Relaxed structures: Fm-3m Rh2P(111) on P-6m2 WC(10-10)

3 cells of Rh2P(111) on 5 of WC(10-10), with [10-1] along [1-213]; the film is strained by +4.7% and +0.0% in the plane and −2.5% along its normal. The learned potential PET-MAD placed the film on the substrate, for up to three pairs of terminations. DFT then relaxed up to 6 Å on each side of the interface, with the rest of the substrate held and the rest of the film rigid, and the same atoms of each slab alone.

The interface (25 C, 12 P, 24 Rh and 25 W atoms), relaxed in r2SCAN+rVV10:
86
Lattice="2.8329 2.9049 0 -8.4986 5.8098 0 0 0 38.4" pbc="T T F"
W -2.835 2.905 7.579
W -0.002 2.905 7.579
W 2.83 2.904 7.579
W -5.668 5.809 7.579
W -2.835 5.809 7.579
C -1.42 1.452 8.306
C 1.413 1.452 8.306
C -4.253 4.357 8.306
C -1.42 4.357 8.306
C -4.253 7.262 8.306
W -0.001 1.452 10.01
W -5.667 4.357 10.01
W -2.834 4.357 10.01
W -0.001 4.357 10.01
W -5.667 7.262 10.01
C -1.421 2.905 10.866
C 1.411 2.905 10.866
C -7.087 5.81 10.866
C -4.254 5.81 10.866
C -1.422 5.81 10.866
W 0 0 12.54
W -2.833 2.905 12.54
W 0 2.905 12.54
W -5.666 5.81 12.54
W -2.833 5.81 12.54
C -1.416 1.452 13.379
C 1.416 1.452 13.379
C -4.249 4.357 13.379
C -1.416 4.357 13.379
C -4.249 7.262 13.379
W -0.003 4.359 15.047
W 0.006 1.464 15.052
W -5.673 4.354 15.066
W -2.843 4.351 15.057
W -5.662 7.269 15.062
C -1.421 2.907 15.875
C 1.437 2.919 15.88
C -7.073 5.817 15.916
C -4.261 5.809 15.926
C -1.444 5.8 15.888
W -0.007 2.913 17.548
W -0.004 0.025 17.572
W -2.835 2.899 17.552
W -5.673 5.814 17.622
W -2.842 5.792 17.593
C -1.416 1.527 18.282
C 1.455 1.496 18.284
C -4.292 4.319 18.303
C -1.426 4.273 18.284
C -4.265 7.275 18.372
Rh -1.423 2.855 19.949
Rh -5.991 7.606 20.021
Rh -5.263 4.016 20.067
P 0.185 1.277 20.942
P -0.783 5.218 20.858
P -4.567 6.126 21.042
Rh 0.821 3.53 21.577
Rh -2.96 4.542 21.606
Rh -6.784 5.506 21.752
Rh 0.134 1.365 23.245
Rh -0.764 5.204 23.175
Rh -4.541 6.16 23.294
P 0.78 3.611 23.958
P -2.966 4.566 23.971
P -6.766 5.562 24.025
Rh -1.421 2.994 24.741
Rh -6.136 7.828 24.75
Rh -5.169 3.927 24.754
Rh 0.788 3.666 26.306
Rh -2.99 4.634 26.306
Rh -6.767 5.602 26.306
P -1.416 3.036 27.059
P -5.193 4.005 27.059
P -6.137 7.878 27.059
Rh 0.156 1.434 27.82
Rh -0.788 5.308 27.82
Rh -4.565 6.276 27.82
Rh -1.428 3.096 29.364
Rh -5.205 4.064 29.364
Rh -6.15 7.937 29.364
P 0.142 1.498 30.157
P -0.802 5.371 30.157
P -4.579 6.34 30.157
Rh 0.774 3.772 30.821
Rh -3.003 4.74 30.821
Rh -6.78 5.709 30.821

The strained slab of Fm-3m Rh2P(111) alone (12 P and 24 Rh atoms), relaxed in r2SCAN+rVV10:
36
Lattice="2.8329 2.9049 0 -8.4986 5.8098 0 0 0 24" pbc="T T F"
Rh -1.421 2.902 6.711
Rh -5.197 3.871 6.711
Rh -6.143 7.743 6.711
P 0.151 1.3 7.383
P -0.792 5.175 7.384
P -4.569 6.142 7.383
Rh 0.782 3.573 8.17
Rh -2.994 4.542 8.17
Rh -6.773 5.509 8.17
Rh 0.145 1.356 9.716
Rh -0.799 5.23 9.716
Rh -4.577 6.198 9.716
P 0.77 3.635 10.468
P -3.008 4.604 10.468
P -6.785 5.571 10.467
Rh -1.434 2.998 11.224
Rh -5.211 3.966 11.224
Rh -6.155 7.84 11.224
Rh 0.759 3.686 12.782
Rh -3.019 4.654 12.782
Rh -6.796 5.623 12.782
P -1.445 3.057 13.535
P -5.222 4.025 13.535
P -6.167 7.898 13.535
Rh 0.127 1.455 14.296
Rh -0.817 5.328 14.296
Rh -4.594 6.296 14.296
Rh -1.457 3.116 15.84
Rh -5.234 4.084 15.84
Rh -6.179 7.957 15.84
P 0.113 1.518 16.633
P -0.831 5.391 16.633
P -4.608 6.36 16.633
Rh 0.745 3.792 17.297
Rh -3.032 4.761 17.297
Rh -6.809 5.729 17.297
